Relaxed structures from a DFT study of the reaction GeH2(g) + H* → GeH3* (insertion in a surface bond) at a surface Si atom at a step's edge on H-covered Si(001)-2×1 with unrebonded SB steps

They can include metastable forms and reference structures, such as a clean host or a free molecule. Learned potentials proposed many of the starting structures, and made any amorphous part.

A slab (GeH102Si204), relaxed in r2SCAN+rVV10 with the first 128 atoms held:
307
Lattice="15.3748 0 0 0 30.7495 0 0 0 25" pbc="T T F"
H 1.922 0.789 6
H 5.766 0.789 6
H 9.609 0.789 6
H 13.453 0.789 6
H 1.922 3.055 6
H 5.766 3.055 6
H 9.609 3.055 6
H 13.453 3.055 6
H 1.922 4.633 6
H 5.766 4.633 6
H 9.609 4.633 6
H 13.453 4.633 6
H 1.922 6.899 6
H 5.766 6.899 6
H 9.609 6.899 6
H 13.453 6.899 6
H 1.922 8.476 6
H 5.766 8.476 6
H 9.609 8.476 6
H 13.453 8.476 6
H 1.922 10.742 6
H 5.766 10.742 6
H 9.609 10.742 6
H 13.453 10.742 6
H 1.922 12.32 6
H 5.766 12.32 6
H 9.609 12.32 6
H 13.453 12.32 6
H 1.922 14.586 6
H 5.766 14.586 6
H 9.609 14.586 6
H 13.453 14.586 6
H 1.922 16.164 6
H 5.766 16.164 6
H 9.609 16.164 6
H 13.453 16.164 6
H 1.922 18.43 6
H 5.766 18.43 6
H 9.609 18.43 6
H 13.453 18.43 6
H 1.922 20.007 6
H 5.766 20.007 6
H 9.609 20.007 6
H 13.453 20.007 6
H 1.922 22.273 6
H 5.766 22.273 6
H 9.609 22.273 6
H 13.453 22.273 6
H 1.922 23.851 6
H 5.766 23.851 6
H 9.609 23.851 6
H 13.453 23.851 6
H 1.922 26.117 6
H 5.766 26.117 6
H 9.609 26.117 6
H 13.453 26.117 6
H 1.922 27.695 6
H 5.766 27.695 6
H 9.609 27.695 6
H 13.453 27.695 6
H 1.922 29.961 6
H 5.766 29.961 6
H 9.609 29.961 6
H 13.453 29.961 6
Si 1.922 1.922 6.968
Si 5.766 1.922 6.968
Si 9.609 1.922 6.968
Si 13.453 1.922 6.968
Si 1.922 5.766 6.968
Si 5.766 5.766 6.968
Si 9.609 5.766 6.968
Si 13.453 5.766 6.968
Si 1.922 9.609 6.968
Si 5.766 9.609 6.968
Si 9.609 9.609 6.968
Si 13.453 9.609 6.968
Si 1.922 13.453 6.968
Si 5.766 13.453 6.968
Si 9.609 13.453 6.968
Si 13.453 13.453 6.968
Si 1.922 17.297 6.968
Si 5.766 17.297 6.968
Si 9.609 17.297 6.968
Si 13.453 17.297 6.968
Si 1.922 21.14 6.968
Si 5.766 21.14 6.968
Si 9.609 21.14 6.968
Si 13.453 21.14 6.968
Si 1.922 24.984 6.968
Si 5.766 24.984 6.968
Si 9.609 24.984 6.968
Si 13.453 24.984 6.968
Si 1.922 28.828 6.968
Si 5.766 28.828 6.968
Si 9.609 28.828 6.968
Si 13.453 28.828 6.968
Si 0 1.922 8.327
Si 3.844 1.922 8.327
Si 7.687 1.922 8.327
Si 11.531 1.922 8.327
Si 0 5.766 8.327
Si 3.844 5.766 8.327
Si 7.687 5.766 8.327
Si 11.531 5.766 8.327
Si 0 9.609 8.327
Si 3.844 9.609 8.327
Si 7.687 9.609 8.327
Si 11.531 9.609 8.327
Si 0 13.453 8.327
Si 3.844 13.453 8.327
Si 7.687 13.453 8.327
Si 11.531 13.453 8.327
Si 0 17.297 8.327
Si 3.844 17.297 8.327
Si 7.687 17.297 8.327
Si 11.531 17.297 8.327
Si 0 21.14 8.327
Si 3.844 21.14 8.327
Si 7.687 21.14 8.327
Si 11.531 21.14 8.327
Si 0 24.984 8.327
Si 3.844 24.984 8.327
Si 7.687 24.984 8.327
Si 11.531 24.984 8.327
Si 0 28.828 8.327
Si 3.844 28.828 8.327
Si 7.687 28.828 8.327
Si 11.531 28.828 8.327
Si 0 0.002 9.624
Si 3.844 0.002 9.624
Si 7.688 0.002 9.624
Si 11.531 0.002 9.624
Si 0 7.686 9.624
Si 3.844 7.686 9.624
Si 7.688 7.686 9.624
Si 11.531 7.686 9.624
Si 0.001 3.844 9.745
Si 3.843 3.844 9.745
Si 7.688 3.844 9.745
Si 11.53 3.844 9.745
Si 3.86 11.514 9.715
Si 7.672 11.514 9.715
Si 11.549 11.513 9.714
Si 15.356 11.513 9.713
Si 3.863 15.371 9.688
Si 7.669 15.371 9.688
Si 11.551 15.371 9.687
Si 15.354 15.371 9.687
Si 3.878 19.218 9.682
Si 7.654 19.219 9.682
Si 11.566 19.219 9.681
Si 15.339 19.219 9.68
Si 3.864 23.065 9.687
Si 7.667 23.065 9.687
Si 11.551 23.065 9.687
Si 15.355 23.065 9.687
Si 3.861 26.923 9.714
Si 7.67 26.923 9.714
Si 11.548 26.923 9.714
Si 15.358 26.923 9.714
Si 1.922 0.021 10.932
Si 5.766 0.006 10.932
Si 9.609 0.021 10.932
Si 13.453 0.007 10.932
Si 1.922 7.666 10.932
Si 5.766 7.681 10.932
Si 9.609 7.666 10.932
Si 13.453 7.681 10.932
Si 1.919 19.221 10.95
Si 1.919 11.44 11.05
Si 1.92 15.326 10.995
Si 9.61 15.327 10.998
Si 9.611 19.219 10.952
Si 1.922 23.109 10.995
Si 9.609 23.109 10.995
Si 9.611 11.442 11.052
Si 5.766 11.519 11.139
Si 13.453 11.518 11.141
Si 5.766 15.385 11.101
Si 13.453 15.386 11.102
Si 5.766 19.217 11.123
Si 13.453 19.22 11.125
Si 5.766 23.05 11.101
Si 13.453 23.052 11.1
Si 5.766 26.919 11.14
Si 13.453 26.919 11.14
Si 1.922 26.994 11.052
Si 9.609 26.994 11.052
Si 1.922 3.843 11.153
Si 5.766 3.844 11.151
Si 9.609 3.844 11.154
Si 13.453 3.844 11.151
Si 1.913 13.378 12.332
Si 9.615 13.379 12.337
Si 1.912 17.29 12.263
Si 9.616 17.289 12.268
Si 9.609 21.15 12.269
Si 1.922 21.15 12.268
Si 1.922 25.055 12.335
Si 9.609 25.055 12.334
Si 1.922 1.831 12.416
Si 5.766 1.825 12.411
Si 9.609 1.831 12.416
Si 13.453 1.825 12.411
Si 1.922 5.856 12.417
Si 5.766 5.862 12.411
Si 9.609 5.856 12.416
Si 13.453 5.862 12.411
Si 1.921 9.486 12.399
Si 5.766 9.503 12.407
Si 9.61 9.487 12.399
Si 13.453 9.502 12.408
Si 1.922 28.949 12.399
Si 5.766 28.935 12.407
Si 9.609 28.95 12.399
Si 13.453 28.935 12.407
Si 5.768 13.481 12.497
Si 13.454 13.48 12.498
Si 5.768 17.295 12.52
Si 13.453 17.297 12.523
Si 5.766 21.14 12.522
Si 13.453 21.143 12.522
Si 5.766 24.955 12.496
Si 13.453 24.956 12.496
Si -0.001 1.21 13.629
Si 3.845 1.21 13.628
Si 7.687 1.21 13.629
Si 11.532 1.21 13.628
Si -0.001 6.477 13.629
Si 3.845 6.478 13.629
Si 7.687 6.478 13.629
Si 11.532 6.477 13.629
Si 0 8.888 13.624
Si 3.844 8.89 13.623
Si 7.688 8.89 13.624
Si 11.531 8.889 13.624
Si 0.001 29.548 13.624
Si 3.843 29.548 13.624
Si 7.688 29.548 13.624
Si 11.531 29.548 13.624
Si 3.731 17.314 13.744
Si 0.069 13.482 13.774
Si 3.77 13.47 13.755
Si 7.761 13.475 13.767
Si 11.464 13.481 13.773
Si 0.109 17.3 13.765
Si 7.8 17.308 13.755
Si 11.424 17.3 13.764
Si 0.111 21.14 13.761
Si 3.733 21.138 13.762
Si 7.799 21.138 13.763
Si 11.421 21.14 13.761
Si 0.071 24.957 13.769
Si 3.773 24.956 13.769
Si 7.758 24.956 13.768
Si 11.46 24.957 13.769
H 0.087 12.267 14.648
H 11.447 12.266 14.647
H 0.088 26.175 14.64
H 3.757 26.173 14.641
H 7.775 26.173 14.64
H 11.444 26.175 14.639
H 3.752 12.277 14.658
H 7.777 12.274 14.659
Si 3.147 15.392 14.948
H 3.847 1.738 15.025
H 7.684 1.738 15.025
H 11.535 1.739 15.025
H 15.371 1.739 15.025
H 7.684 5.95 15.025
H 11.534 5.949 15.025
H 15.372 5.948 15.025
H 3.847 5.95 15.025
H 0.008 9.419 15.019
H 3.836 9.42 15.018
H 7.695 9.42 15.019
H 11.524 9.419 15.019
Si 0.71 15.391 15.003
Si 8.394 15.391 14.97
Si 10.827 15.39 15.002
Si 0.717 19.221 14.982
Si 3.123 19.22 14.984
Si 8.408 19.22 14.985
Si 10.815 19.22 14.982
Si 3.128 23.049 14.996
Si 8.404 23.049 14.996
Si 0.716 23.05 14.996
Si 10.815 23.05 14.996
H 0.008 29.018 15.019
H 3.836 29.018 15.019
H 7.695 29.018 15.019
H 11.523 29.019 15.019
Ge 5.709 15.425 16.082
H 0.183 15.409 16.4
H 3.603 15.422 16.414
H 7.937 15.419 16.423
H 11.362 15.409 16.396
H 0.179 19.221 16.374
H 3.666 19.211 16.374
H 7.868 19.215 16.376
H 11.354 19.221 16.374
H 0.18 23.031 16.389
H 3.664 23.03 16.389
H 7.868 23.031 16.389
H 11.351 23.032 16.389
H 5.699 16.685 17.02
H 5.698 14.34 17.215

A slab (GeH102Si204), relaxed in r2SCAN+rVV10 with the first 128 atoms held:
307
Lattice="15.3748 0 0 0 30.7495 0 0 0 25" pbc="T T F"
H 1.922 0.789 6
H 5.766 0.789 6
H 9.609 0.789 6
H 13.453 0.789 6
H 1.922 3.055 6
H 5.766 3.055 6
H 9.609 3.055 6
H 13.453 3.055 6
H 1.922 4.633 6
H 5.766 4.633 6
H 9.609 4.633 6
H 13.453 4.633 6
H 1.922 6.899 6
H 5.766 6.899 6
H 9.609 6.899 6
H 13.453 6.899 6
H 1.922 8.476 6
H 5.766 8.476 6
H 9.609 8.476 6
H 13.453 8.476 6
H 1.922 10.742 6
H 5.766 10.742 6
H 9.609 10.742 6
H 13.453 10.742 6
H 1.922 12.32 6
H 5.766 12.32 6
H 9.609 12.32 6
H 13.453 12.32 6
H 1.922 14.586 6
H 5.766 14.586 6
H 9.609 14.586 6
H 13.453 14.586 6
H 1.922 16.164 6
H 5.766 16.164 6
H 9.609 16.164 6
H 13.453 16.164 6
H 1.922 18.43 6
H 5.766 18.43 6
H 9.609 18.43 6
H 13.453 18.43 6
H 1.922 20.007 6
H 5.766 20.007 6
H 9.609 20.007 6
H 13.453 20.007 6
H 1.922 22.273 6
H 5.766 22.273 6
H 9.609 22.273 6
H 13.453 22.273 6
H 1.922 23.851 6
H 5.766 23.851 6
H 9.609 23.851 6
H 13.453 23.851 6
H 1.922 26.117 6
H 5.766 26.117 6
H 9.609 26.117 6
H 13.453 26.117 6
H 1.922 27.695 6
H 5.766 27.695 6
H 9.609 27.695 6
H 13.453 27.695 6
H 1.922 29.961 6
H 5.766 29.961 6
H 9.609 29.961 6
H 13.453 29.961 6
Si 1.922 1.922 6.968
Si 5.766 1.922 6.968
Si 9.609 1.922 6.968
Si 13.453 1.922 6.968
Si 1.922 5.766 6.968
Si 5.766 5.766 6.968
Si 9.609 5.766 6.968
Si 13.453 5.766 6.968
Si 1.922 9.609 6.968
Si 5.766 9.609 6.968
Si 9.609 9.609 6.968
Si 13.453 9.609 6.968
Si 1.922 13.453 6.968
Si 5.766 13.453 6.968
Si 9.609 13.453 6.968
Si 13.453 13.453 6.968
Si 1.922 17.297 6.968
Si 5.766 17.297 6.968
Si 9.609 17.297 6.968
Si 13.453 17.297 6.968
Si 1.922 21.14 6.968
Si 5.766 21.14 6.968
Si 9.609 21.14 6.968
Si 13.453 21.14 6.968
Si 1.922 24.984 6.968
Si 5.766 24.984 6.968
Si 9.609 24.984 6.968
Si 13.453 24.984 6.968
Si 1.922 28.828 6.968
Si 5.766 28.828 6.968
Si 9.609 28.828 6.968
Si 13.453 28.828 6.968
Si 0 1.922 8.327
Si 3.844 1.922 8.327
Si 7.687 1.922 8.327
Si 11.531 1.922 8.327
Si 0 5.766 8.327
Si 3.844 5.766 8.327
Si 7.687 5.766 8.327
Si 11.531 5.766 8.327
Si 0 9.609 8.327
Si 3.844 9.609 8.327
Si 7.687 9.609 8.327
Si 11.531 9.609 8.327
Si 0 13.453 8.327
Si 3.844 13.453 8.327
Si 7.687 13.453 8.327
Si 11.531 13.453 8.327
Si 0 17.297 8.327
Si 3.844 17.297 8.327
Si 7.687 17.297 8.327
Si 11.531 17.297 8.327
Si 0 21.14 8.327
Si 3.844 21.14 8.327
Si 7.687 21.14 8.327
Si 11.531 21.14 8.327
Si 0 24.984 8.327
Si 3.844 24.984 8.327
Si 7.687 24.984 8.327
Si 11.531 24.984 8.327
Si 0 28.828 8.327
Si 3.844 28.828 8.327
Si 7.687 28.828 8.327
Si 11.531 28.828 8.327
Si 0 0.002 9.624
Si 3.844 0.002 9.624
Si 7.688 0.001 9.624
Si 11.531 0.002 9.624
Si 0.003 7.686 9.625
Si 3.847 7.686 9.625
Si 7.686 7.685 9.625
Si 11.536 7.685 9.622
Si 0.002 3.843 9.745
Si 3.842 3.842 9.743
Si 7.689 3.843 9.744
Si 11.534 3.842 9.743
Si 3.864 11.513 9.72
Si 7.669 11.513 9.717
Si 11.545 11.514 9.719
Si 15.359 11.513 9.716
Si 3.859 15.373 9.683
Si 7.663 15.37 9.689
Si 11.545 15.37 9.69
Si 15.349 15.373 9.684
Si 3.878 19.219 9.682
Si 7.653 19.219 9.682
Si 11.567 19.22 9.68
Si 15.343 19.219 9.681
Si 3.864 23.066 9.686
Si 7.667 23.066 9.686
Si 11.552 23.066 9.686
Si 15.356 23.066 9.686
Si 3.861 26.924 9.714
Si 7.67 26.924 9.714
Si 11.549 26.924 9.714
Si 15.358 26.924 9.714
Si 1.922 0.021 10.932
Si 5.766 0.005 10.932
Si 9.61 0.019 10.932
Si 13.453 0.007 10.932
Si 1.925 7.668 10.933
Si 5.766 7.682 10.937
Si 9.613 7.658 10.924
Si 13.456 7.681 10.933
Si 9.611 19.222 10.949
Si 1.916 15.334 10.988
Si 9.601 15.323 11.004
Si 1.923 19.22 10.954
Si 1.922 23.111 10.994
Si 9.61 23.111 10.992
Si 5.764 3.839 11.146
Si 9.614 3.836 11.147
Si 1.923 11.446 11.057
Si 9.604 11.438 11.06
Si 13.452 11.517 11.142
Si 5.758 15.382 11.099
Si 13.449 15.386 11.101
Si 5.765 19.219 11.125
Si 13.455 19.223 11.122
Si 5.766 23.052 11.099
Si 13.454 23.054 11.099
Si 5.765 26.919 11.139
Si 13.454 26.92 11.139
Si 1.922 26.995 11.052
Si 9.61 26.995 11.051
Si 1.922 3.843 11.153
Si 13.455 3.843 11.15
Si 5.771 11.507 11.152
Si 1.917 13.395 12.327
Si 1.922 17.289 12.267
Si 9.613 17.292 12.265
Si 1.923 21.152 12.268
Si 9.611 21.154 12.266
Si 1.923 25.056 12.334
Si 9.61 25.056 12.332
Si 1.922 1.831 12.416
Si 5.766 1.824 12.41
Si 9.61 1.828 12.415
Si 13.454 1.825 12.411
Si 9.619 5.845 12.405
Si 1.924 5.856 12.415
Si 5.764 5.853 12.404
Si 13.457 5.861 12.411
Si 1.929 9.488 12.403
Si 5.776 9.494 12.43
Si 9.615 9.473 12.393
Si 13.456 9.501 12.409
Si 9.597 13.373 12.357
Si 1.922 28.95 12.399
Si 5.766 28.934 12.408
Si 9.61 28.948 12.4
Si 13.454 28.935 12.408
Si 5.74 13.474 12.502
Si 13.449 13.481 12.497
Si 5.762 17.293 12.521
Si 13.458 17.3 12.516
Si 5.765 21.144 12.521
Si 13.455 21.146 12.52
Si 5.766 24.957 12.495
Si 13.454 24.958 12.495
Si 0 1.21 13.629
Si 3.845 1.21 13.628
Si 7.687 1.21 13.627
Si 11.533 1.209 13.628
Si 7.694 6.446 13.614
Si 0.003 6.477 13.628
Si 3.847 6.471 13.628
Si 11.534 6.472 13.626
Si 7.705 8.847 13.617
Si 0.005 8.888 13.625
Si 3.847 8.883 13.633
Si 11.534 8.883 13.623
Si 0.001 29.548 13.624
Si 3.843 29.548 13.624
Si 7.688 29.548 13.624
Si 11.531 29.548 13.624
Si 0.068 13.485 13.766
Si 3.752 13.48 13.779
Si 11.458 13.484 13.777
Si 7.722 13.578 13.777
Si 0.111 17.301 13.76
Si 3.731 17.296 13.764
Si 7.801 17.33 13.753
Si 11.428 17.311 13.753
Si 0.112 21.142 13.761
Si 3.733 21.141 13.761
Si 11.422 21.147 13.759
Si 7.799 21.155 13.759
Si 0.072 24.959 13.768
Si 3.774 24.958 13.768
Si 7.759 24.966 13.766
Si 11.461 24.962 13.766
H 0.091 12.266 14.634
H 3.676 12.255 14.63
H 0.088 26.176 14.639
H 3.757 26.175 14.64
H 7.776 26.188 14.631
H 11.444 26.181 14.636
H 8.088 12.309 14.726
H 11.447 12.275 14.66
H 5.994 11.276 14.78
H 3.848 1.738 15.025
H 7.685 1.739 15.024
H 11.534 1.738 15.025
H 15.372 1.738 15.025
H 0 5.948 15.024
H 3.849 5.937 15.023
H 7.693 5.919 15.011
H 11.534 5.941 15.022
H 7.76 9.335 15.025
H 0.01 9.417 15.02
H 3.83 9.406 15.031
H 11.518 9.415 15.018
Si 0.71 15.391 14.998
Si 3.121 15.39 15.004
Si 8.432 15.449 15.007
Si 10.835 15.406 14.994
Si 0.718 19.221 14.978
Si 3.126 19.22 14.979
Si 8.409 19.241 14.979
Si 10.816 19.228 14.977
Si 0.717 23.052 14.996
Si 3.128 23.051 14.996
Si 8.405 23.062 14.996
Si 10.816 23.056 14.995
H 0.008 29.018 15.019
H 3.836 29.018 15.019
H 7.696 29.019 15.019
H 11.524 29.018 15.019
H 6.211 13.328 15.749
Ge 6.887 11.896 15.932
H 0.167 15.412 16.388
H 3.656 15.41 16.397
H 7.889 15.443 16.395
H 11.371 15.425 16.387
H 0.181 19.22 16.371
H 3.662 19.22 16.372
H 7.869 19.229 16.37
H 11.353 19.223 16.37
H 0.181 23.032 16.389
H 3.664 23.032 16.389
H 7.868 23.037 16.388
H 11.353 23.035 16.388

A slab (GeH102Si204), relaxed in r2SCAN+rVV10 with the first 128 atoms held:
307
Lattice="15.3748 0 0 0 30.7495 0 0 0 25" pbc="T T F"
H 1.922 0.789 6
H 5.766 0.789 6
H 9.609 0.789 6
H 13.453 0.789 6
H 1.922 3.055 6
H 5.766 3.055 6
H 9.609 3.055 6
H 13.453 3.055 6
H 1.922 4.633 6
H 5.766 4.633 6
H 9.609 4.633 6
H 13.453 4.633 6
H 1.922 6.899 6
H 5.766 6.899 6
H 9.609 6.899 6
H 13.453 6.899 6
H 1.922 8.476 6
H 5.766 8.476 6
H 9.609 8.476 6
H 13.453 8.476 6
H 1.922 10.742 6
H 5.766 10.742 6
H 9.609 10.742 6
H 13.453 10.742 6
H 1.922 12.32 6
H 5.766 12.32 6
H 9.609 12.32 6
H 13.453 12.32 6
H 1.922 14.586 6
H 5.766 14.586 6
H 9.609 14.586 6
H 13.453 14.586 6
H 1.922 16.164 6
H 5.766 16.164 6
H 9.609 16.164 6
H 13.453 16.164 6
H 1.922 18.43 6
H 5.766 18.43 6
H 9.609 18.43 6
H 13.453 18.43 6
H 1.922 20.007 6
H 5.766 20.007 6
H 9.609 20.007 6
H 13.453 20.007 6
H 1.922 22.273 6
H 5.766 22.273 6
H 9.609 22.273 6
H 13.453 22.273 6
H 1.922 23.851 6
H 5.766 23.851 6
H 9.609 23.851 6
H 13.453 23.851 6
H 1.922 26.117 6
H 5.766 26.117 6
H 9.609 26.117 6
H 13.453 26.117 6
H 1.922 27.695 6
H 5.766 27.695 6
H 9.609 27.695 6
H 13.453 27.695 6
H 1.922 29.961 6
H 5.766 29.961 6
H 9.609 29.961 6
H 13.453 29.961 6
Si 1.922 1.922 6.968
Si 5.766 1.922 6.968
Si 9.609 1.922 6.968
Si 13.453 1.922 6.968
Si 1.922 5.766 6.968
Si 5.766 5.766 6.968
Si 9.609 5.766 6.968
Si 13.453 5.766 6.968
Si 1.922 9.609 6.968
Si 5.766 9.609 6.968
Si 9.609 9.609 6.968
Si 13.453 9.609 6.968
Si 1.922 13.453 6.968
Si 5.766 13.453 6.968
Si 9.609 13.453 6.968
Si 13.453 13.453 6.968
Si 1.922 17.297 6.968
Si 5.766 17.297 6.968
Si 9.609 17.297 6.968
Si 13.453 17.297 6.968
Si 1.922 21.14 6.968
Si 5.766 21.14 6.968
Si 9.609 21.14 6.968
Si 13.453 21.14 6.968
Si 1.922 24.984 6.968
Si 5.766 24.984 6.968
Si 9.609 24.984 6.968
Si 13.453 24.984 6.968
Si 1.922 28.828 6.968
Si 5.766 28.828 6.968
Si 9.609 28.828 6.968
Si 13.453 28.828 6.968
Si 0 1.922 8.327
Si 3.844 1.922 8.327
Si 7.687 1.922 8.327
Si 11.531 1.922 8.327
Si 0 5.766 8.327
Si 3.844 5.766 8.327
Si 7.687 5.766 8.327
Si 11.531 5.766 8.327
Si 0 9.609 8.327
Si 3.844 9.609 8.327
Si 7.687 9.609 8.327
Si 11.531 9.609 8.327
Si 0 13.453 8.327
Si 3.844 13.453 8.327
Si 7.687 13.453 8.327
Si 11.531 13.453 8.327
Si 0 17.297 8.327
Si 3.844 17.297 8.327
Si 7.687 17.297 8.327
Si 11.531 17.297 8.327
Si 0 21.14 8.327
Si 3.844 21.14 8.327
Si 7.687 21.14 8.327
Si 11.531 21.14 8.327
Si 0 24.984 8.327
Si 3.844 24.984 8.327
Si 7.687 24.984 8.327
Si 11.531 24.984 8.327
Si 0 28.828 8.327
Si 3.844 28.828 8.327
Si 7.687 28.828 8.327
Si 11.531 28.828 8.327
Si 0 0.002 9.624
Si 3.843 0.001 9.624
Si 7.687 0.002 9.624
Si 11.531 0.002 9.624
Si 3.844 7.685 9.625
Si 7.683 7.686 9.627
Si 11.528 7.686 9.625
Si 15.371 7.685 9.622
Si 3.842 3.843 9.744
Si 7.689 3.842 9.743
Si 11.529 3.843 9.745
Si 15.372 3.842 9.743
Si 3.861 11.513 9.716
Si 7.669 11.512 9.719
Si 11.548 11.513 9.715
Si 15.363 11.515 9.719
Si 3.867 15.371 9.688
Si 7.674 15.374 9.683
Si 11.558 15.373 9.683
Si 15.361 15.369 9.69
Si 3.878 19.219 9.682
Si 7.652 19.219 9.683
Si 11.562 19.219 9.681
Si 15.338 19.22 9.68
Si 3.864 23.066 9.686
Si 7.667 23.066 9.686
Si 11.55 23.066 9.686
Si 15.354 23.066 9.686
Si 3.861 26.924 9.714
Si 7.67 26.924 9.714
Si 11.547 26.924 9.714
Si 15.357 26.924 9.714
Si 1.921 0.019 10.932
Si 5.765 0.005 10.932
Si 9.609 0.021 10.932
Si 13.453 0.007 10.932
Si 1.918 7.659 10.926
Si 5.762 7.684 10.94
Si 9.606 7.668 10.932
Si 13.45 7.68 10.932
Si 1.92 19.222 10.95
Si 1.931 15.323 11.005
Si 9.617 15.335 10.987
Si 9.607 19.22 10.954
Si 1.921 23.111 10.993
Si 9.608 23.11 10.995
Si 1.917 3.836 11.147
Si 5.767 3.839 11.147
Si 1.929 11.438 11.063
Si 9.61 11.445 11.054
Si 5.761 11.506 11.148
Si 13.454 11.516 11.14
Si 5.774 15.39 11.095
Si 13.458 15.386 11.1
Si 5.765 19.219 11.127
Si 13.45 19.223 11.121
Si 5.765 23.052 11.1
Si 13.452 23.054 11.099
Si 5.766 26.919 11.14
Si 13.452 26.92 11.139
Si 1.921 26.995 11.051
Si 9.609 26.994 11.052
Si 9.608 3.844 11.153
Si 13.451 3.843 11.15
Si 9.62 13.394 12.323
Si 1.916 17.292 12.264
Si 9.607 17.288 12.268
Si 1.92 21.153 12.266
Si 9.608 21.152 12.268
Si 1.921 25.056 12.332
Si 9.608 25.055 12.334
Si 1.921 1.829 12.415
Si 5.765 1.824 12.41
Si 9.609 1.831 12.416
Si 13.452 1.825 12.411
Si 1.913 5.845 12.406
Si 5.766 5.854 12.405
Si 9.606 5.857 12.415
Si 13.449 5.861 12.41
Si 1.918 9.473 12.397
Si 5.753 9.496 12.434
Si 9.603 9.488 12.402
Si 13.45 9.5 12.409
Si 1.938 13.374 12.358
Si 1.921 28.948 12.4
Si 5.765 28.934 12.408
Si 9.609 28.95 12.399
Si 13.452 28.935 12.407
Si 5.798 13.482 12.485
Si 13.46 13.48 12.495
Si 5.768 17.294 12.525
Si 13.446 17.301 12.514
Si 5.765 21.144 12.522
Si 13.451 21.145 12.52
Si 5.765 24.957 12.495
Si 13.451 24.958 12.495
Si -0.001 1.21 13.628
Si 3.844 1.21 13.627
Si 7.686 1.21 13.628
Si 11.531 1.21 13.629
Si 3.837 6.447 13.614
Si 7.683 6.473 13.629
Si 11.529 6.477 13.628
Si 15.372 6.472 13.626
Si 3.824 8.851 13.63
Si 7.685 8.885 13.634
Si 11.526 8.889 13.624
Si 15.372 8.884 13.623
Si 0 29.548 13.624
Si 3.843 29.548 13.624
Si 7.688 29.548 13.624
Si 11.53 29.548 13.624
Si 0.075 13.482 13.775
Si 7.783 13.476 13.772
Si 11.466 13.484 13.764
Si 3.828 13.577 13.791
Si 0.1 17.313 13.751
Si 3.726 17.324 13.754
Si 7.8 17.291 13.767
Si 11.419 17.3 13.76
Si 0.108 21.147 13.759
Si 7.798 21.138 13.762
Si 11.419 21.141 13.761
Si 3.731 21.153 13.76
Si 0.07 24.962 13.767
Si 3.772 24.965 13.767
Si 7.757 24.957 13.769
Si 11.459 24.958 13.769
H 3.61 12.179 14.53
H 7.852 12.236 14.603
H 11.442 12.264 14.631
H 0.087 26.181 14.636
H 3.755 26.187 14.632
H 7.774 26.173 14.641
H 11.442 26.175 14.64
H 0.086 12.276 14.662
H 3.846 1.739 15.024
H 7.683 1.738 15.025
H 11.534 1.738 15.025
H 15.372 1.738 15.025
H 3.838 5.915 15.01
H 7.682 5.94 15.023
H 11.532 5.948 15.024
H 15.372 5.942 15.022
H 3.767 9.333 15.037
H 0.01 9.414 15.018
H 7.706 9.409 15.031
H 11.521 9.418 15.019
Si 0.684 15.408 14.991
Si 3.086 15.446 15.015
Si 8.41 15.381 15.006
Si 10.822 15.389 14.996
Si 0.713 19.228 14.976
Si 3.12 19.238 14.978
Si 8.405 19.216 14.98
Si 10.813 19.22 14.978
Si 8.403 23.049 14.996
Si 0.714 23.057 14.995
Si 3.125 23.061 14.996
Si 10.814 23.051 14.996
H 0.007 29.018 15.019
H 3.836 29.019 15.019
H 7.695 29.018 15.019
H 11.523 29.018 15.019
H 5.407 11.055 15.224
Ge 4.924 12.42 15.835
H 0.146 15.426 16.383
H 7.876 15.4 16.398
H 11.366 15.409 16.386
H 3.623 15.458 16.405
H 0.175 19.222 16.369
H 3.659 19.226 16.371
H 7.87 19.218 16.373
H 11.351 19.219 16.371
H 0.177 23.035 16.388
H 3.662 23.037 16.389
H 7.867 23.031 16.389
H 11.35 23.032 16.389
H 3.734 11.857 16.694
